Relaxed structures: Fm-3m YSe(100) on P63/mmc AuSn(10-11)

5 cells of YSe(100) on 3 of AuSn(10-11), with [031] along [1-10-1]; the film is strained by +4.8% and +1.3% in the plane and −0.7% along its normal. The learned potential PET-MAD placed the film on the substrate, for up to three pairs of terminations. DFT then relaxed up to 6 Å on each side of the interface, with the rest of the substrate held and the rest of the film rigid, and the same atoms of each slab alone.

The interface (24 Au, 25 Se, 24 Sn and 25 Y atoms), relaxed in r2SCAN+rVV10:
98
Lattice="-6.5014 -6.7296 0 6.5014 -6.7296 0 0 0 38.4" pbc="T T F"
Sn -4.331 -5.435 6.793
Sn 0.004 -5.435 6.793
Sn 4.338 -5.435 6.793
Au 0.009 -10.283 7.1
Au -2.158 -3.554 7.1
Au 2.176 -3.554 7.1
Sn -2.158 -8.651 7.17
Sn 2.177 -8.651 7.17
Sn 0.009 -1.921 7.17
Au 0.001 -12.888 8.518
Au -2.167 -6.159 8.518
Au 2.168 -6.159 8.518
Sn 0.002 -10.399 9.898
Sn -2.165 -3.669 9.898
Sn 2.17 -3.669 9.898
Au -2.166 -8.562 10.081
Au 2.168 -8.562 10.081
Au 0.001 -1.832 10.081
Sn -4.332 -6.694 10.292
Sn 0.002 -6.694 10.292
Sn 4.337 -6.694 10.292
Au -2.167 -10.917 11.666
Au 2.167 -10.917 11.666
Au 0 -4.187 11.666
Sn 0.013 -1.659 12.917
Sn -2.194 -8.364 12.967
Sn 2.135 -8.395 12.967
Au 4.314 -6.541 13.14
Au 0.001 -6.53 13.214
Au -4.402 -6.468 13.267
Sn -2.169 -4.738 13.505
Sn 2.144 -4.689 13.501
Sn -0.048 -11.369 13.565
Au 4.381 -8.897 14.633
Au -4.371 -8.893 14.692
Au -0.06 -8.889 14.8
Sn 4.363 -6.081 15.899
Sn 0.077 -6.17 16.044
Sn -4.492 -6.161 16.108
Sn 2.213 -9.376 16.367
Sn -2.306 -9.415 16.503
Au -2.159 -4.319 16.525
Sn 0.057 -2.664 16.519
Au 2.14 -4.415 16.697
Au -0.054 -10.945 17.009
Au -2.2 -6.907 17.405
Au 6.26 -6.941 17.595
Au 2.384 -7.028 17.658
Y 0.052 -8.444 18.544
Y -2.046 -2.288 18.976
Y 1.899 -3.909 19.567
Y -0.55 -11.884 19.924
Y -3.196 -6.405 19.967
Se 1.996 -10.467 20.106
Se -0.725 -4.84 20.122
Se -2.07 -9.285 20.248
Se 3.377 -6.344 20.2
Se 0.792 -1.157 20.18
Se -0.605 -11.781 22.914
Y 1.974 -10.414 22.93
Se 0.675 -7.724 22.912
Se -3.211 -6.386 22.914
Y -0.631 -5.032 22.917
Se 1.982 -3.711 22.904
Se -1.921 -2.336 22.931
Y -1.893 -9.089 22.991
Y 3.276 -6.409 22.965
Y 0.677 -0.972 22.965
Y -0.615 -11.776 25.825
Se 1.986 -10.43 25.825
Se -1.915 -9.084 25.825
Y 0.685 -7.738 25.825
Y -3.216 -6.392 25.825
Se 3.286 -6.392 25.825
Se -0.615 -5.046 25.825
Y 1.986 -3.7 25.825
Y -1.915 -2.354 25.825
Se 0.685 -1.008 25.825
Se -0.616 -11.778 28.61
Se 0.685 -7.74 28.61
Se -3.216 -6.394 28.61
Se 1.985 -3.702 28.61
Se -1.916 -2.356 28.61
Y 1.985 -10.432 28.727
Y -1.916 -9.086 28.727
Y 3.285 -6.394 28.727
Y -0.616 -5.048 28.727
Y 0.685 -1.01 28.727
Y -0.616 -11.778 31.316
Y 0.684 -7.741 31.316
Y -3.217 -6.395 31.316
Y 1.985 -3.703 31.316
Y -1.916 -2.357 31.316
Se 1.986 -10.433 31.671
Se -1.915 -9.088 31.671
Se 3.287 -6.396 31.671
Se -0.614 -5.05 31.671
Se 0.686 -1.012 31.671

The strained slab of Fm-3m YSe(100) alone (25 Se and 25 Y atoms), relaxed in r2SCAN+rVV10:
50
Lattice="-6.5014 -6.7296 0 6.5014 -6.7296 0 0 0 25.6" pbc="T T F"
Se 1.965 -10.414 6.886
Se -1.936 -9.068 6.886
Se 3.265 -6.377 6.886
Se -0.636 -5.031 6.886
Se 0.664 -0.993 6.886
Y -0.636 -11.76 7.287
Y 0.664 -7.722 7.287
Y -3.237 -6.376 7.287
Y 1.965 -3.685 7.287
Y -1.936 -2.339 7.287
Y 1.965 -10.413 9.834
Y -1.936 -9.067 9.834
Y 3.266 -6.375 9.834
Y -0.635 -5.029 9.834
Y 0.665 -0.991 9.834
Se -0.635 -11.758 10.016
Se 0.665 -7.721 10.016
Se -3.236 -6.375 10.016
Se 1.965 -3.683 10.016
Se -1.936 -2.337 10.016
Y -0.634 -11.756 12.803
Se 1.967 -10.41 12.803
Se -1.934 -9.064 12.803
Y 0.666 -7.718 12.803
Y -3.235 -6.372 12.803
Se 3.267 -6.372 12.803
Se -0.634 -5.026 12.803
Y 1.967 -3.68 12.803
Y -1.934 -2.334 12.803
Se 0.666 -0.988 12.803
Se -0.635 -11.758 15.588
Se 0.666 -7.72 15.588
Se -3.235 -6.374 15.588
Se 1.966 -3.682 15.588
Se -1.935 -2.336 15.588
Y 1.966 -10.412 15.705
Y -1.935 -9.066 15.705
Y 3.266 -6.374 15.705
Y -0.635 -5.028 15.705
Y 0.666 -0.99 15.705
Y -0.635 -11.758 18.294
Y 0.665 -7.721 18.294
Y -3.236 -6.375 18.294
Y 1.966 -3.683 18.294
Y -1.935 -2.337 18.294
Se 1.967 -10.413 18.649
Se -1.934 -9.068 18.649
Se 3.268 -6.376 18.649
Se -0.633 -5.03 18.649
Se 0.667 -0.992 18.649

The interface (24 Au, 25 Se, 24 Sn and 25 Y atoms), relaxed in r2SCAN+rVV10:
98
Lattice="-6.5014 -6.7296 0 6.5014 -6.7296 0 0 0 38.4" pbc="T T F"
Au -4.337 -8.034 6.653
Au -0.002 -8.034 6.653
Au 4.332 -8.034 6.653
Sn -4.335 -5.537 7.446
Sn 0 -5.537 7.446
Sn 4.334 -5.537 7.446
Au 0 -10.588 7.761
Au -2.167 -3.858 7.761
Au 2.168 -3.858 7.761
Sn -2.168 -8.804 8.097
Sn 2.166 -8.804 8.097
Sn -0.001 -2.074 8.097
Au -0.004 -12.919 9.349
Au -2.171 -6.189 9.349
Au 2.163 -6.189 9.349
Sn 0.001 -10.412 10.677
Sn -2.166 -3.682 10.677
Sn 2.168 -3.682 10.677
Au -2.167 -8.571 10.895
Au 2.167 -8.571 10.895
Au 0 -1.841 10.895
Sn -4.335 -6.712 11.127
Sn -0.001 -6.712 11.127
Sn 4.333 -6.712 11.127
Au -2.167 -10.917 12.45
Au 2.167 -10.917 12.45
Au 0 -4.187 12.45
Sn -2.171 -8.35 13.754
Sn 2.2 -8.367 13.801
Sn -0.031 -1.642 13.781
Au 4.333 -6.497 14.095
Au -4.316 -6.439 14.129
Sn -0.022 -11.421 14.158
Au -0.017 -6.477 14.163
Sn 2.16 -4.679 14.198
Sn -2.133 -4.631 14.291
Au -4.332 -8.91 15.448
Au 0.006 -8.974 15.463
Au 4.351 -8.92 15.638
Sn 4.45 -6.301 16.898
Au 0.197 -11.394 17.013
Sn 0.233 -6.557 17.04
Sn -4.115 -6.397 16.957
Au 2.217 -4.627 17.094
Sn -2.181 -9.398 17.173
Au -1.86 -4.697 17.25
Sn 2.207 -9.418 17.256
Sn 0.108 -2.479 17.257
Y -2.181 -7.162 19.393
Y 0.411 -12.991 19.488
Y 3.071 -4.69 19.851
Y -0.895 -3.461 19.984
Y 1.676 -8.804 20.227
Se 4.303 -7.474 20.235
Se -0.833 -10.197 20.297
Se 0.461 -6.071 20.321
Se -3.575 -4.759 20.334
Se 1.85 -2.038 20.305
Se 0.434 -12.856 23.015
Se -2.154 -7.462 23.024
Se 3.045 -4.77 22.999
Se -0.855 -3.422 23.004
Y -0.832 -10.148 23.093
Se 1.742 -8.805 23.091
Y 4.326 -7.487 23.074
Y 0.441 -6.129 23.116
Y -3.455 -4.751 23.108
Y 1.739 -2.075 23.087
Y 0.444 -12.849 25.952
Se -0.857 -10.157 25.952
Y 1.744 -8.811 25.952
Y -2.157 -7.465 25.952
Se 4.345 -7.465 25.952
Se 0.444 -6.119 25.952
Se -3.457 -4.773 25.952
Y 3.044 -4.773 25.952
Y -0.857 -3.427 25.952
Se 1.744 -2.082 25.952
Se 0.443 -12.851 28.738
Se 1.743 -8.813 28.738
Se -2.158 -7.467 28.738
Se 3.043 -4.775 28.738
Se -0.857 -3.429 28.738
Y -0.858 -10.159 28.854
Y 4.344 -7.467 28.854
Y 0.443 -6.121 28.854
Y -3.458 -4.775 28.854
Y 1.743 -2.083 28.854
Y 0.443 -12.852 31.443
Y 1.743 -8.814 31.443
Y -2.158 -7.468 31.443
Y 3.043 -4.776 31.443
Y -0.858 -3.43 31.443
Se -0.856 -10.161 31.798
Se 4.345 -7.469 31.798
Se 0.444 -6.123 31.798
Se -3.457 -4.777 31.798
Se 1.744 -2.085 31.798
